Relaxed structures: Pm-3n Nb3Au(111) on Fm-3m Ag(111)

1 cell of Nb3Au(111) on 7 of Ag(111), with [10-1] along [2-31]; the film is strained by +3.8% and +3.8% in the plane and −5.1% along its normal. The learned potential PET-MAD placed the film on the substrate, for up to three pairs of terminations. DFT then relaxed up to 6 Å on each side of the interface, with the rest of the substrate held and the rest of the film rigid, and the same atoms of each slab alone.

The interface (35 Ag, 8 Au and 24 Nb atoms), relaxed in r2SCAN+rVV10:
67
Lattice="-1.4434 7.5003 0 -5.7737 -5.0002 0 0 0 35.84" pbc="T T F"
Ag -5.772 -3.334 7.026
Ag -4.329 -0.834 7.026
Ag -1.442 -0.834 7.026
Ag -5.772 1.666 7.026
Ag -2.886 1.666 7.026
Ag -4.329 4.166 7.026
Ag -1.442 4.166 7.026
Ag -4.329 -2.504 9.385
Ag -5.773 -0.004 9.385
Ag -2.886 -0.004 9.385
Ag -4.329 2.496 9.385
Ag -1.442 2.496 9.385
Ag -2.886 4.996 9.385
Ag -1.442 7.497 9.385
Ag -5.774 -1.667 11.735
Ag -2.887 -1.667 11.735
Ag -4.33 0.833 11.735
Ag -1.443 0.833 11.735
Ag -5.774 3.333 11.735
Ag -2.887 3.333 11.735
Ag -1.443 5.834 11.735
Ag -5.787 -3.293 14.118
Ag -1.419 -0.863 14.06
Ag -4.306 -0.796 14.063
Ag -5.769 1.669 14.053
Ag -2.844 1.665 14.114
Ag -1.462 4.139 14.108
Ag -4.369 4.166 14.059
Ag -5.754 -4.959 16.379
Ag -4.388 -2.354 16.433
Ag -5.822 -0.012 16.372
Ag -2.724 -0.019 16.429
Ag -4.298 2.463 16.381
Ag -2.981 4.871 16.42
Ag -1.443 2.498 17.31
Nb -4.179 0.806 18.654
Nb -5.844 3.471 18.66
Nb -1.54 5.69 18.653
Au -2.89 -1.677 18.986
Nb -5.84 -1.239 19.666
Nb -1.041 0.658 19.651
Nb -3.239 3.046 19.658
Au -5.783 1.653 20.771
Nb -4.399 -2.889 21.187
Nb -3.187 0.227 21.182
Nb -2.541 5.122 21.185
Au -1.452 2.487 21.931
Nb -5.38 -0.309 22.675
Nb -0.47 -0.213 22.672
Nb -4.281 2.984 22.672
Au -2.896 -1.681 23.385
Nb -5.332 -3.184 24.083
Nb -2.986 1.177 24.083
Nb -1.824 4.468 24.088
Au -5.783 1.656 24.818
Nb -4.74 -1.021 25.581
Nb -1.406 -0.416 25.581
Nb -3.993 3.9 25.582
Au -1.455 2.483 26.005
Nb -4.851 -3.9 26.963
Nb -3.851 1.124 26.965
Nb -1.443 5.24 26.962
Au -2.897 -1.678 27.702
Nb -5.736 -1.487 28.174
Nb -1.324 0.691 28.176
Nb -3.089 3.267 28.174
Au -5.79 1.657 28.847

The strained slab of Pm-3n Nb3Au(111) alone (8 Au and 24 Nb atoms), relaxed in r2SCAN+rVV10:
32
Lattice="-1.4434 7.5003 0 -5.7737 -5.0002 0 0 0 24" pbc="T T F"
Nb -4.252 0.801 6.843
Nb -5.803 3.412 6.839
Nb -1.523 5.766 6.84
Au -2.9 -1.675 7.245
Nb -5.842 -1.127 8.062
Nb -0.956 0.598 8.062
Nb -3.344 3.009 8.058
Au -5.785 1.661 8.99
Nb -4.374 -2.936 9.405
Nb -3.255 0.234 9.404
Nb -2.508 5.182 9.406
Au -1.458 2.492 10.235
Nb -5.394 -0.302 10.925
Nb -0.464 -0.202 10.927
Nb -4.288 2.978 10.929
Au -2.9 -1.677 11.65
Nb -5.335 -3.179 12.348
Nb -2.99 1.182 12.349
Nb -1.827 4.473 12.354
Au -5.787 1.661 13.083
Nb -4.744 -1.016 13.847
Nb -1.41 -0.411 13.847
Nb -3.997 3.905 13.848
Au -1.458 2.488 14.271
Nb -4.855 -3.895 15.229
Nb -3.854 1.129 15.23
Nb -1.447 5.245 15.228
Au -2.901 -1.673 15.968
Nb -5.74 -1.482 16.44
Nb -1.327 0.695 16.442
Nb -3.092 3.272 16.439
Au -5.794 1.661 17.112

The interface (35 Ag, 8 Au and 24 Nb atoms), relaxed in r2SCAN+rVV10:
67
Lattice="-1.4434 7.5003 0 -5.7737 -5.0002 0 0 0 34.56" pbc="T T F"
Ag -5.772 -3.334 6.559
Ag -4.329 -0.834 6.559
Ag -1.442 -0.834 6.559
Ag -5.772 1.666 6.559
Ag -2.886 1.666 6.559
Ag -4.329 4.166 6.559
Ag -1.442 4.166 6.559
Ag -4.329 -2.504 8.918
Ag -5.773 -0.004 8.918
Ag -2.886 -0.004 8.918
Ag -4.329 2.496 8.918
Ag -1.442 2.496 8.918
Ag -2.886 4.996 8.918
Ag -1.442 7.497 8.918
Ag -5.774 -1.667 11.268
Ag -2.887 -1.667 11.268
Ag -4.33 0.833 11.268
Ag -1.443 0.833 11.268
Ag -5.774 3.333 11.268
Ag -2.887 3.333 11.268
Ag -1.443 5.834 11.268
Ag -5.798 -3.347 13.572
Ag -4.292 -0.852 13.574
Ag -2.933 1.593 13.598
Ag -5.803 1.755 13.598
Ag -4.226 4.159 13.598
Ag -1.429 4.201 13.576
Ag -1.434 -0.832 13.899
Ag -4.234 -2.602 15.759
Ag -5.715 0.127 15.762
Ag -1.557 2.471 15.762
Ag -4.315 2.501 16.049
Ag -2.985 -0.204 16.401
Ag -0.104 0.19 16.387
Ag -2.641 4.999 16.4
Au -5.757 -1.663 17.805
Nb -5.772 1.405 18.397
Nb -2.634 1.798 18.395
Nb -4.546 4.323 18.398
Au -1.425 -0.827 18.88
Nb -5.337 -3.614 19.675
Nb -4.277 -0.319 19.675
Nb -1.889 3.946 19.671
Au -4.315 2.504 20.558
Nb -2.925 -2.067 21.058
Nb -6.831 0.996 21.062
Nb -1.753 1.078 21.059
Au -5.766 -1.661 21.827
Nb -3.93 0.564 22.558
Nb -6.19 3.138 22.558
Nb -2.832 3.808 22.56
Au -1.43 -0.831 23.277
Nb -3.86 -2.332 23.971
Nb -6.135 0.323 23.977
Nb -1.522 2.022 23.972
Au -4.316 2.506 24.696
Nb -5.717 -4.58 25.483
Nb -3.262 -0.17 25.48
Nb -2.534 4.762 25.483
Au -5.763 -1.667 25.857
Nb -5.681 1.095 26.876
Nb -2.424 2.029 26.876
Nb -4.859 4.391 26.874
Au -1.433 -0.824 27.648
Nb -5.695 -3.408 28.041
Nb -4.285 -0.713 28.038
Nb -1.55 4.154 28.037

The strained slab of Pm-3n Nb3Au(111) alone (8 Au and 24 Nb atoms), relaxed in r2SCAN+rVV10:
32
Lattice="-1.4434 7.5003 0 -5.7737 -5.0002 0 0 0 24" pbc="T T F"
Au -5.754 -1.656 6.856
Nb -5.803 1.528 7.503
Nb -2.711 1.705 7.505
Nb -4.408 4.294 7.505
Au -1.422 -0.822 7.954
Nb -5.255 -3.605 8.747
Nb -1.914 3.884 8.749
Nb -4.321 -0.253 8.752
Au -4.31 2.509 9.657
Nb -2.899 -2.076 10.11
Nb -6.819 1.025 10.115
Nb -1.77 1.082 10.11
Au -5.755 -1.658 10.908
Nb -3.922 0.563 11.625
Nb -6.191 3.147 11.625
Nb -2.819 3.816 11.628
Au -1.424 -0.827 12.345
Nb -3.853 -2.328 13.039
Nb -6.128 0.327 13.044
Nb -1.516 2.026 13.04
Au -4.31 2.51 13.764
Nb -3.256 -0.166 14.548
Nb -5.711 -4.575 14.551
Nb -2.527 4.766 14.551
Au -5.757 -1.663 14.925
Nb -5.675 1.099 15.944
Nb -2.417 2.033 15.944
Nb -4.852 4.395 15.942
Au -1.427 -0.82 16.715
Nb -5.689 -3.403 17.109
Nb -4.278 -0.709 17.105
Nb -1.544 4.158 17.105
